Relaxed structures: AgAu5In4Sb4

Biaxial strain was applied to AgAu5In4Sb4 in the (100) plane. Positive strain is tensile. Indices refer to the conventional cell of the ordered crystal (P-1). The atoms and the rest of the lattice relaxed, so that the only stress is the imposed one.

AgAu5In4Sb4 (P-1), relaxed in r2SCAN (VASP):
{"group": "P-1", "cell": {"a": 6.862, "b": 6.873, "c": 8.238, "alpha": 105.03, "beta": 104.71, "gamma": 105.91}, "sites": [["Ag", "1a", 0, 0, 0], ["Au", "1h", 0.5, 0.5, 0.5], ["Au", "2i", 0.2188, 0.7669, 0.5123], ["Au", "2i", 0.2727, 0.7446, 0.9894], ["In", "2i", 0.19, 0.4663, 0.1786], ["In", "2i", 0.3159, 0.0423, 0.3273], ["Sb", "2i", 0.2147, 0.4268, 0.6805], ["Sb", "2i", 0.2922, 0.0859, 0.822]]}

AgAu5In4Sb4 (P-1), relaxed in PBEsol (VASP):
{"group": "P-1", "cell": {"a": 6.808, "b": 6.831, "c": 8.158, "alpha": 105.48, "beta": 105.01, "gamma": 105.82}, "sites": [["Ag", "1a", 0, 0, 0], ["Au", "1h", 0.5, 0.5, 0.5], ["Au", "2i", 0.2249, 0.7585, 0.5135], ["Au", "2i", 0.2702, 0.7489, 0.9879], ["In", "2i", 0.1973, 0.4648, 0.1713], ["In", "2i", 0.3062, 0.0397, 0.3315], ["Sb", "2i", 0.2122, 0.4264, 0.6788], ["Sb", "2i", 0.2919, 0.0816, 0.8234]]}

AgAu5In4Sb4 (P-1), +0.5% biaxial strain in the (100) plane, relaxed in r2SCAN (VASP):
{"group": "P-1", "cell": {"a": 6.844, "b": 6.904, "c": 8.276, "alpha": 105.04, "beta": 104.7, "gamma": 106.23}, "sites": [["Ag", "1a", 0, 0, 0], ["Au", "1h", 0.5, 0.5, 0.5], ["Au", "2i", 0.2183, 0.7659, 0.5113], ["Au", "2i", 0.2733, 0.7456, 0.9905], ["In", "2i", 0.1906, 0.4671, 0.1791], ["In", "2i", 0.3148, 0.0418, 0.3272], ["Sb", "2i", 0.2171, 0.4286, 0.6828], ["Sb", "2i", 0.2899, 0.0839, 0.8195]]}

AgAu5In4Sb4 (P-1), +0.5% biaxial strain in the (100) plane, relaxed in PBEsol (VASP):
{"group": "P-1", "cell": {"a": 6.79, "b": 6.862, "c": 8.198, "alpha": 105.47, "beta": 105.01, "gamma": 106.22}, "sites": [["Ag", "1a", 0, 0, 0], ["Au", "1h", 0.5, 0.5, 0.5], ["Au", "2i", 0.2244, 0.7565, 0.5121], ["Au", "2i", 0.2711, 0.7507, 0.9893], ["In", "2i", 0.1985, 0.4657, 0.1713], ["In", "2i", 0.3045, 0.039, 0.3316], ["Sb", "2i", 0.215, 0.4289, 0.6817], ["Sb", "2i", 0.2889, 0.0785, 0.8202]]}

AgAu5In4Sb4 (P-1), +1% biaxial strain in the (100) plane, relaxed in r2SCAN (VASP):
{"group": "P-1", "cell": {"a": 6.823, "b": 6.939, "c": 8.318, "alpha": 105.04, "beta": 104.67, "gamma": 106.55}, "sites": [["Ag", "1a", 0, 0, 0], ["Au", "1h", 0.5, 0.5, 0.5], ["Au", "2i", 0.2176, 0.7651, 0.5105], ["Au", "2i", 0.2739, 0.7467, 0.9916], ["In", "2i", 0.1913, 0.4683, 0.1799], ["In", "2i", 0.3137, 0.0413, 0.327], ["Sb", "2i", 0.2196, 0.4305, 0.6853], ["Sb", "2i", 0.2875, 0.082, 0.8171]]}

AgAu5In4Sb4 (P-1), +1% biaxial strain in the (100) plane, relaxed in PBEsol (VASP):
{"group": "P-1", "cell": {"a": 6.771, "b": 6.897, "c": 8.239, "alpha": 105.47, "beta": 104.99, "gamma": 106.66}, "sites": [["Ag", "1a", 0, 0, 0], ["Au", "1h", 0.5, 0.5, 0.5], ["Au", "2i", 0.224, 0.7546, 0.5112], ["Au", "2i", 0.2716, 0.7525, 0.9903], ["In", "2i", 0.2, 0.4669, 0.1716], ["In", "2i", 0.3026, 0.0379, 0.3316], ["Sb", "2i", 0.2179, 0.4312, 0.6844], ["Sb", "2i", 0.2861, 0.0759, 0.8175]]}

AgAu5In4Sb4 (P-1), +1.5% biaxial strain in the (100) plane, relaxed in r2SCAN (VASP):
{"group": "P-1", "cell": {"a": 6.802, "b": 6.974, "c": 8.359, "alpha": 105.05, "beta": 104.67, "gamma": 106.86}, "sites": [["Ag", "1a", 0, 0, 0], ["Au", "1h", 0.5, 0.5, 0.5], ["Au", "2i", 0.2171, 0.7645, 0.5097], ["Au", "2i", 0.2742, 0.7476, 0.9925], ["In", "2i", 0.1921, 0.4696, 0.1807], ["In", "2i", 0.3125, 0.0406, 0.3268], ["Sb", "2i", 0.222, 0.4321, 0.6876], ["Sb", "2i", 0.2852, 0.0803, 0.8148]]}

AgAu5In4Sb4 (P-1), +1.5% biaxial strain in the (100) plane, relaxed in PBEsol (VASP):
{"group": "P-1", "cell": {"a": 6.752, "b": 6.931, "c": 8.28, "alpha": 105.47, "beta": 104.97, "gamma": 107.09}, "sites": [["Ag", "1a", 0, 0, 0], ["Au", "1h", 0.5, 0.5, 0.5], ["Au", "2i", 0.2236, 0.7528, 0.5102], ["Au", "2i", 0.272, 0.7542, 0.9914], ["In", "2i", 0.2015, 0.4683, 0.1718], ["In", "2i", 0.3008, 0.0369, 0.3316], ["Sb", "2i", 0.2206, 0.4336, 0.6871], ["Sb", "2i", 0.2834, 0.0732, 0.8149]]}

AgAu5In4Sb4 (P-1), +1.5% biaxial strain in the (100) plane, other dimensions held, relaxed in r2SCAN (VASP):
{"group": "P-1", "cell": {"a": 6.883, "b": 6.977, "c": 8.359, "alpha": 105.06, "beta": 104.94, "gamma": 106.08}, "sites": [["Ag", "1a", 0, 0, 0], ["Au", "1h", 0.5, 0.5, 0.5], ["Au", "2i", 0.2163, 0.7689, 0.511], ["Au", "2i", 0.2732, 0.7449, 0.991], ["In", "2i", 0.188, 0.4694, 0.1817], ["In", "2i", 0.3186, 0.0423, 0.3268], ["Sb", "2i", 0.219, 0.4296, 0.6838], ["Sb", "2i", 0.2898, 0.0849, 0.8188]]}

AgAu5In4Sb4 (P-1), +1.5% biaxial strain in the (100) plane, other dimensions held, relaxed in PBEsol (VASP):
{"group": "P-1", "cell": {"a": 6.827, "b": 6.935, "c": 8.28, "alpha": 105.48, "beta": 105.18, "gamma": 106.01}, "sites": [["Ag", "1a", 0, 0, 0], ["Au", "1h", 0.5, 0.5, 0.5], ["Au", "2i", 0.224, 0.7576, 0.512], ["Au", "2i", 0.2709, 0.7504, 0.9892], ["In", "2i", 0.1968, 0.4672, 0.1725], ["In", "2i", 0.3068, 0.0389, 0.3314], ["Sb", "2i", 0.2158, 0.4303, 0.6818], ["Sb", "2i", 0.289, 0.0775, 0.8199]]}
